Relaxed surfaces of Mn2TiO5 (P-1)

Miller indices refer to the conventional cell with roughly a = 5.0 Å, b = 5.5 Å, c = 7.5 Å, alpha = 109.6°, beta = 92.2°, gamma = 116.6°. A slab's termination, or an adsorbate's site, needn't be the most stable one. Unless it was free, the lattice is the bulk crystal's, which may come from another functional.

A (01-2) slab with OH added as an adsorbate (1 H, 16 Mn, 41 O and 8 Ti atoms, net moment 1 μB), relaxed in r2SCAN with the first 47 atoms held:
66
Lattice="5.0127 0 0 -0.4813 9.9797 0 0 0 28.1166" pbc="T T F"
O 3.43 1.86 6.262
O 0.994 2.962 6.892
O -0.03 7.874 6.867
Ti 2.059 1.201 7.204
Mn 4.223 6.091 7.331
O 2.222 9.39 7.418
O 3.543 4.241 7.517
Mn 4.399 2.491 7.708
O 0.194 0.786 7.858
O 1.161 5.757 7.885
Mn 1.474 7.682 7.856
Ti 1.81 4.108 8.206
Mn 3.956 9.09 8.22
O 2.764 2.028 8.665
O 3.176 7.35 8.695
O 0.283 3.184 9.3
O 0.322 8.381 9.523
O 2.396 4.249 10.122
O 2.892 9.475 10.299
Mn 1.611 2.494 10.512
Ti 3.845 7.433 10.586
O 4.694 5.773 10.78
O 0.783 0.911 10.96
Mn 3.986 3.993 11.114
Mn 1.243 8.971 11.141
O 2.188 7.06 11.298
O 3.294 2.208 11.423
Ti 4.127 0.565 11.649
Mn 1.352 5.472 11.721
O 0.586 3.699 12.05
O 4.6 8.471 11.984
O 2.735 4.728 12.849
O 2.162 9.582 12.767
O 4.792 0.632 13.567
O 0.296 5.839 13.632
Mn 3.545 8.838 13.895
Ti 1.251 3.765 13.967
O 2.084 2.122 14.193
O 2.708 7.25 14.319
Mn 1.392 0.338 14.503
Mn 3.654 5.339 14.475
O 4.595 3.42 14.656
O 0.203 8.537 14.836
Ti 1.051 6.877 15.03
Mn 3.767 1.837 15.104
O 2.005 4.835 15.317
O 2.982 0.081 15.494
O 4.581 5.909 16.106
O 0.084 1.148 16.305
O 2.602 2.287 16.938
O 1.705 6.974 16.901
Mn 0.936 5.218 17.345
Ti 3.594 0.188 17.401
O 3.968 8.582 17.644
O 0.163 3.528 17.756
Mn 0.975 1.82 17.893
Mn 3.337 6.71 17.875
O 1.851 0.006 18.065
O 2.645 4.913 18.204
Ti 3.304 3.13 18.388
Mn 0.66 8.186 18.451
O 4.381 1.343 18.705
O -0.105 6.507 18.783
O 1.952 2.433 19.338
O 2.144 7.691 19.483
H 1.872 7.014 20.116

A (01-2) slab (16 Mn, 40 O and 8 Ti atoms), relaxed in r2SCAN with the first 47 atoms held:
64
Lattice="5.0127 0 0 -0.4813 9.9797 0 0 0 28.1166" pbc="T T F"
O 3.43 1.86 6.262
O 0.994 2.962 6.892
O -0.03 7.874 6.867
Ti 2.059 1.201 7.204
Mn 4.223 6.091 7.331
O 2.222 9.39 7.418
O 3.543 4.241 7.517
Mn 4.399 2.491 7.708
O 0.194 0.786 7.858
O 1.161 5.757 7.885
Mn 1.474 7.682 7.856
Ti 1.81 4.108 8.206
Mn 3.956 9.09 8.22
O 2.764 2.028 8.665
O 3.176 7.35 8.695
O 0.283 3.184 9.3
O 0.322 8.381 9.523
O 2.396 4.249 10.122
O 2.892 9.475 10.299
Mn 1.611 2.494 10.512
Ti 3.845 7.433 10.586
O 4.694 5.773 10.78
O 0.783 0.911 10.96
Mn 3.986 3.993 11.114
Mn 1.243 8.971 11.141
O 2.188 7.06 11.298
O 3.294 2.208 11.423
Ti 4.127 0.565 11.649
Mn 1.352 5.472 11.721
O 0.586 3.699 12.05
O 4.6 8.471 11.984
O 2.735 4.728 12.849
O 2.162 9.582 12.767
O 4.792 0.632 13.567
O 0.296 5.839 13.632
Mn 3.545 8.838 13.895
Ti 1.251 3.765 13.967
O 2.084 2.122 14.193
O 2.708 7.25 14.319
Mn 1.392 0.338 14.503
Mn 3.654 5.339 14.475
O 4.595 3.42 14.656
O 0.203 8.537 14.836
Ti 1.051 6.877 15.03
Mn 3.767 1.837 15.104
O 2.005 4.835 15.317
O 2.982 0.081 15.494
O 4.576 5.927 16.093
O 0.084 1.146 16.316
O 1.721 6.959 16.922
O 2.615 2.304 16.951
Ti 3.571 0.22 17.41
Mn 0.943 5.218 17.397
O 3.738 8.551 17.731
O 0.173 3.542 17.758
Mn 3.424 6.627 17.761
Mn 0.98 1.838 17.907
O 1.838 0.088 18.099
O 2.676 4.919 18.199
Mn 0.676 8.217 18.288
Ti 3.321 3.128 18.412
O 4.386 1.366 18.724
O -0.085 6.434 18.75
O 1.951 2.468 19.354

A (01-2) slab (16 Mn, 40 O and 8 Ti atoms), relaxed in HSE06+D4 with the first 47 atoms held:
64
Lattice="5.0127 0 0 -0.4813 9.9797 0 0 0 28.1166" pbc="T T F"
O 3.43 1.86 6.262
O 0.994 2.962 6.892
O -0.03 7.874 6.867
Ti 2.059 1.201 7.204
Mn 4.223 6.091 7.331
O 2.222 9.39 7.418
O 3.543 4.241 7.517
Mn 4.399 2.491 7.708
O 0.194 0.786 7.858
O 1.161 5.757 7.885
Mn 1.474 7.682 7.856
Ti 1.81 4.108 8.206
Mn 3.956 9.09 8.22
O 2.764 2.028 8.665
O 3.176 7.35 8.695
O 0.283 3.184 9.3
O 0.322 8.381 9.523
O 2.396 4.249 10.122
O 2.892 9.475 10.299
Mn 1.611 2.494 10.512
Ti 3.845 7.433 10.586
O 4.694 5.773 10.78
O 0.783 0.911 10.96
Mn 3.986 3.993 11.114
Mn 1.243 8.971 11.141
O 2.188 7.06 11.298
O 3.294 2.208 11.423
Ti 4.127 0.565 11.649
Mn 1.352 5.472 11.721
O 0.586 3.699 12.05
O 4.6 8.471 11.984
O 2.735 4.728 12.849
O 2.162 9.582 12.767
O 4.792 0.632 13.567
O 0.296 5.839 13.632
Mn 3.545 8.838 13.895
Ti 1.251 3.765 13.967
O 2.084 2.122 14.193
O 2.708 7.25 14.319
Mn 1.392 0.338 14.503
Mn 3.654 5.339 14.475
O 4.595 3.42 14.656
O 0.203 8.537 14.836
Ti 1.051 6.877 15.03
Mn 3.767 1.837 15.104
O 2.005 4.835 15.317
O 2.982 0.081 15.494
O 4.58 5.939 16.068
O 0.066 1.152 16.315
O 2.59 2.319 16.942
O 1.707 6.941 16.9
Ti 3.552 0.23 17.396
Mn 0.933 5.22 17.38
O 0.153 3.548 17.739
Mn 3.412 6.629 17.726
O 3.681 8.57 17.724
Mn 0.964 1.857 17.882
O 1.831 0.124 18.072
O 2.664 4.915 18.169
Mn 0.65 8.246 18.259
Ti 3.303 3.138 18.382
O 4.375 1.387 18.689
O -0.113 6.449 18.716
O 1.939 2.489 19.315

A (01-2) slab with OH added as an adsorbate (1 H, 16 Mn, 41 O and 8 Ti atoms, net moment 1 μB), relaxed in HSE06+D4 with the first 47 atoms held:
66
Lattice="5.0127 0 0 -0.4813 9.9797 0 0 0 28.1166" pbc="T T F"
O 3.43 1.86 6.262
O 0.994 2.962 6.892
O -0.03 7.874 6.867
Ti 2.059 1.201 7.204
Mn 4.223 6.091 7.331
O 2.222 9.39 7.418
O 3.543 4.241 7.517
Mn 4.399 2.491 7.708
O 0.194 0.786 7.858
O 1.161 5.757 7.885
Mn 1.474 7.682 7.856
Ti 1.81 4.108 8.206
Mn 3.956 9.09 8.22
O 2.764 2.028 8.665
O 3.176 7.35 8.695
O 0.283 3.184 9.3
O 0.322 8.381 9.523
O 2.396 4.249 10.122
O 2.892 9.475 10.299
Mn 1.611 2.494 10.512
Ti 3.845 7.433 10.586
O 4.694 5.773 10.78
O 0.783 0.911 10.96
Mn 3.986 3.993 11.114
Mn 1.243 8.971 11.141
O 2.188 7.06 11.298
O 3.294 2.208 11.423
Ti 4.127 0.565 11.649
Mn 1.352 5.472 11.721
O 0.586 3.699 12.05
O 4.6 8.471 11.984
O 2.735 4.728 12.849
O 2.162 9.582 12.767
O 4.792 0.632 13.567
O 0.296 5.839 13.632
Mn 3.545 8.838 13.895
Ti 1.251 3.765 13.967
O 2.084 2.122 14.193
O 2.708 7.25 14.319
Mn 1.392 0.338 14.503
Mn 3.654 5.339 14.475
O 4.595 3.42 14.656
O 0.203 8.537 14.836
Ti 1.051 6.877 15.03
Mn 3.767 1.837 15.104
O 2.005 4.835 15.317
O 2.982 0.081 15.494
O 4.588 5.917 16.087
O 0.065 1.152 16.306
O 2.573 2.298 16.934
O 1.693 6.96 16.882
Mn 0.926 5.216 17.325
Ti 3.577 0.192 17.383
O 3.939 8.6 17.628
O 0.144 3.526 17.74
Mn 0.955 1.831 17.872
Mn 3.32 6.719 17.853
O 1.842 0.018 18.035
O 2.635 4.911 18.174
Ti 3.282 3.136 18.362
Mn 0.633 8.203 18.429
O 4.368 1.354 18.671
O -0.13 6.534 18.76
O 1.94 2.446 19.302
O 2.107 7.71 19.459
H 1.834 7.04 20.092
